Relaxed surfaces of Ni6SiO8 (Fm-3m)

Miller indices refer to the conventional cell with roughly a = 8.2 Å. A slab's termination, or an adsorbate's site, needn't be the most stable one. Unless it was free, the lattice is the bulk crystal's, which may come from another functional.

A (100) slab (18 Ni, 24 O and 3 Si atoms), relaxed in r2SCAN with the first 15 atoms held:
45
Lattice="5.8286 0 0 0 5.8374 0 0 0 24.5563" pbc="T T F"
O 2.92 2.919 11.115
O 2.918 0 11.379
Ni 1.462 1.459 11.379
Ni 4.376 1.459 11.379
O 0.005 2.919 11.379
Ni 1.462 4.378 11.379
Ni 4.376 4.378 11.379
O 0.003 0 11.644
Si 0 0 13.441
Ni 2.914 0 13.441
O 1.271 1.272 13.442
O 4.558 1.272 13.441
Ni 0 2.919 13.441
O 1.271 4.566 13.442
O 4.558 4.566 13.441
O 0.017 0 7.014
O 2.933 0 7.286
Ni 1.421 1.406 7.31
Ni 4.446 1.409 7.314
O 0.017 2.919 7.283
Ni 1.421 4.431 7.31
Ni 4.446 4.428 7.314
O 2.929 2.919 7.499
Ni 2.922 0 9.312
O 1.653 1.649 9.322
O 4.192 1.648 9.324
Ni 0.009 2.919 9.313
Si 2.923 2.919 9.3
O 1.653 4.188 9.322
O 4.192 4.189 9.324
O 5.826 0 15.243
O 2.911 0 15.513
Ni 1.444 1.452 15.502
Ni 4.375 1.451 15.503
O 5.825 2.919 15.513
Ni 1.444 4.386 15.502
Ni 4.375 4.386 15.503
O 2.908 2.919 15.613
Si 2.905 2.919 17.341
Ni 2.9 0 17.581
O 1.679 1.693 17.563
O 4.13 1.692 17.563
Ni 5.817 2.919 17.581
O 1.679 4.144 17.563
O 4.13 4.145 17.563

A (211) slab (42 Ni, 56 O and 7 Si atoms), relaxed in r2SCAN:
105
Lattice="5.8374 0 0 0 14.295 0 0 0 25.7521" pbc="T T F"
Ni 4.364 0.269 7.193
O 4.247 3.745 7.182
O 1.65 3.859 7.162
Ni 1.105 7.367 7.563
O 0.049 8.837 7.615
Ni 5.825 4.737 7.802
O 2.949 1.162 7.914
Si 2.977 4.549 7.937
O 2.777 8.387 7.917
O 0.01 1.043 8.045
Ni 0.111 11.916 8.097
Ni 1.483 2.345 8.502
O 4.128 5.743 8.533
O 1.65 5.846 8.526
Ni 4.348 9.351 8.616
Ni 4.377 2.379 8.667
Ni 1.455 9.552 8.726
O 4.61 13.226 8.661
O 1.295 13.194 8.838
O 2.886 3.659 9.413
Ni 2.981 7.112 9.448
Si 0.052 0.019 9.494
O 0.022 3.574 9.522
O 5.788 10.704 9.54
Ni 2.9 14.28 9.468
O 2.93 10.563 9.735
O 1.289 1.025 10.227
O 4.579 0.989 10.233
Ni 4.384 4.753 10.343
Ni 1.449 4.766 10.354
Ni 1.458 11.912 10.417
Ni 4.355 11.903 10.367
O 1.644 8.511 10.491
O 4.213 8.495 10.469
O 5.816 13.241 10.964
Ni 0.018 2.384 11.167
O 2.926 5.956 11.193
Ni 0.001 9.517 11.229
Si 2.93 9.519 11.205
O 2.927 13.102 11.184
O 0.008 5.809 11.408
O 4.198 10.566 11.936
Ni 1.468 0.005 12.022
Ni 4.387 0.001 12.015
Ni 1.474 7.136 12.034
Ni 4.387 7.132 12.038
O 1.657 10.567 11.952
O 1.28 3.723 12.145
O 4.58 3.721 12.143
O 2.934 8.485 12.668
O 0.013 1.19 12.858
Si 0.008 4.76 12.876
Ni 2.929 4.76 12.876
O 0.013 8.33 12.894
Ni 2.934 11.908 12.876
O 2.934 1.035 13.084
O 1.28 5.797 13.607
O 4.58 5.799 13.61
Ni 1.474 2.385 13.718
Ni 4.387 2.388 13.714
Ni 1.468 9.515 13.73
Ni 4.387 9.519 13.737
O 1.657 13.249 13.8
O 4.198 13.25 13.816
O 0.008 3.712 14.344
Ni 0.001 0.003 14.523
Si 2.93 0.002 14.547
O 2.926 3.565 14.559
Ni 0.018 7.136 14.585
O 2.927 10.713 14.569
O 5.816 10.575 14.788
O 1.644 1.009 15.261
O 4.213 1.026 15.283
Ni 1.458 11.903 15.335
Ni 1.449 4.754 15.398
Ni 4.384 4.767 15.409
Ni 4.355 11.912 15.385
O 1.289 8.496 15.525
O 4.579 8.532 15.52
O 2.93 13.253 16.017
O 0.022 5.947 16.23
O 5.788 13.112 16.212
Ni 2.981 2.408 16.304
O 2.886 5.861 16.339
Si 0.052 9.502 16.258
Ni 2.9 9.536 16.284
O 1.295 10.621 16.914
Ni 1.455 14.264 17.026
Ni 4.348 0.17 17.136
Ni 4.377 7.142 17.085
O 4.61 10.589 17.091
O 1.65 3.674 17.226
O 4.128 3.778 17.219
Ni 1.483 7.176 17.251
O 0.01 8.477 17.708
Ni 0.111 11.9 17.655
O 2.777 1.134 17.835
Si 2.977 4.972 17.815
O 2.949 8.359 17.838
Ni 5.825 4.783 17.95
O 0.049 0.684 18.137
Ni 1.105 2.154 18.189
O 1.65 5.662 18.59
O 4.247 5.776 18.57
Ni 4.364 9.251 18.559

A (110) slab (24 Ni, 32 O and 4 Si atoms), relaxed in r2SCAN with the first 23 atoms held:
60
Lattice="5.8374 0 0 0 8.2491 0 0 0 25.6386" pbc="T T F"
O 1.647 4.133 11.176
O 4.19 4.133 11.176
Ni 1.459 2.072 11.362
Ni 4.378 2.072 11.362
Ni 1.459 6.196 11.362
Ni 4.378 6.196 11.362
O 1.272 0.01 11.549
O 4.566 0.01 11.549
Si 0 0.012 12.819
Ni 2.919 0.012 12.819
O 0 1.81 12.819
O 2.919 2.074 12.82
Ni 2.919 4.137 12.819
O 2.919 6.2 12.819
O 0 6.464 12.82
O 1.272 0.015 14.09
O 4.566 0.015 14.09
Ni 1.459 2.078 14.276
Ni 4.378 2.078 14.276
Ni 1.459 6.202 14.276
Ni 4.378 6.202 14.276
O 1.647 4.141 14.463
O 4.19 4.141 14.463
O 0 1.568 7.007
O 0 6.685 7.005
Si 0 0.002 7.481
Ni 1.429 2.082 8.434
Ni 4.409 2.082 8.434
Ni 1.427 6.168 8.433
Ni 4.411 6.168 8.433
O 1.357 0.002 8.458
O 4.481 0.002 8.458
O 1.601 4.127 8.641
O 4.237 4.127 8.641
O 2.919 2.335 9.841
Si 2.919 4.13 9.82
O 2.919 5.924 9.838
O 0 2.069 9.909
Ni 0 4.129 9.909
O 0 6.194 9.911
Ni 0 0.001 10.001
O 2.919 2.348 15.696
Ni 0 4.144 15.75
Si 2.919 4.141 15.716
O 2.919 5.935 15.697
Ni 0 0.014 15.83
O 0 2.084 15.77
O 0 6.206 15.774
O 1.638 4.141 16.991
O 4.199 4.141 16.991
Ni 1.527 1.982 17.143
Ni 4.31 1.982 17.143
Ni 1.525 6.311 17.142
Ni 4.312 6.311 17.142
O 1.38 0.021 17.31
O 4.457 0.021 17.31
Ni 2.919 0.043 18.455
O 2.919 2.127 18.528
Ni 2.919 4.159 18.517
O 2.919 6.172 18.528

A (210) slab (36 Ni, 48 O and 6 Si atoms), relaxed in r2SCAN with the first 32 atoms held:
90
Lattice="8.2491 0 0 4.1184 9.2283 0 0 0 24.4729" pbc="T T F"
O 8.251 3.931 10.109
O 4.129 1.044 10.677
Ni 2.065 0.924 10.913
Ni 6.19 0.924 10.913
O 6.451 5.538 10.912
Si 8.249 5.539 10.913
O 10.047 5.539 10.914
O 8.251 0.805 11.149
O 8.247 7.147 11.717
O 2.062 2.769 11.834
Ni 4.125 2.769 11.835
O 6.187 2.77 11.835
Ni 8.249 2.769 11.835
Ni 6.184 7.383 11.835
Ni 10.308 7.383 11.835
O 4.121 7.62 11.953
O 8.247 4.733 12.52
Si 0 0 12.757
O 1.798 0 12.757
O 6.451 0 12.756
Ni 2.059 4.614 12.757
Ni 6.184 4.614 12.757
O 4.121 4.495 12.993
O 8.247 1.608 13.56
Ni 2.059 1.845 13.678
Ni 6.184 1.845 13.678
Ni 4.118 6.459 13.678
O 6.18 6.459 13.678
Ni 8.243 6.459 13.678
O 10.306 6.459 13.679
O 4.121 2.082 13.796
O 4.116 8.423 14.364
O 8.349 3.079 7.039
O 5.675 7.482 7.141
O 10.825 7.476 7.148
Ni 1.968 2.821 7.368
Ni 6.564 2.785 7.428
O 4.04 2.693 7.48
Si 4.126 7.616 7.613
Ni 6.21 9.196 8.139
Ni 10.274 9.195 8.127
Ni 4.152 4.529 8.205
O 2.112 4.6 8.227
O 6.184 4.562 8.201
Ni 8.293 4.629 8.17
O 4.121 9.159 8.233
O 4.123 0.182 8.285
O 4.137 6.511 8.91
Si 4.116 1.806 8.98
O 5.92 1.796 9.012
Ni 6.204 6.428 8.982
Ni 10.312 6.438 8.997
O 2.311 1.784 9.056
O 8.253 6.341 9.286
O 4.13 3.416 9.897
Ni 2.076 3.689 10.008
Ni 6.18 3.691 10.005
O 6.185 8.287 9.978
Ni 8.249 8.314 9.989
O 10.313 8.297 9.976
Ni 4.13 8.326 10.081
O 2.328 3.688 14.575
Si 4.12 3.687 14.588
O 5.911 3.696 14.575
Ni 6.164 8.319 14.568
Ni 10.323 8.32 14.567
O 8.24 8.246 14.694
O 4.118 5.3 15.41
O 2.058 0.922 15.587
Ni 4.113 0.948 15.568
O 6.164 0.939 15.552
Ni 8.23 0.982 15.589
Ni 6.174 5.569 15.609
Ni 10.306 5.552 15.601
O 8.236 5.841 15.771
O 4.119 2.875 16.209
Si 8.256 7.546 16.258
Ni 1.959 2.806 16.38
Ni 6.262 2.82 16.379
O 6.528 7.405 16.413
O 9.991 7.37 16.372
O 8.237 2.761 16.52
O 8.327 8.927 17.241
Ni 5.83 8.98 17.228
O 2.074 4.519 17.305
Ni 4.092 4.545 17.283
O 6.137 4.526 17.307
Ni 8.216 4.501 17.256
Ni 10.443 9.019 17.253
O 8.17 0.092 17.379
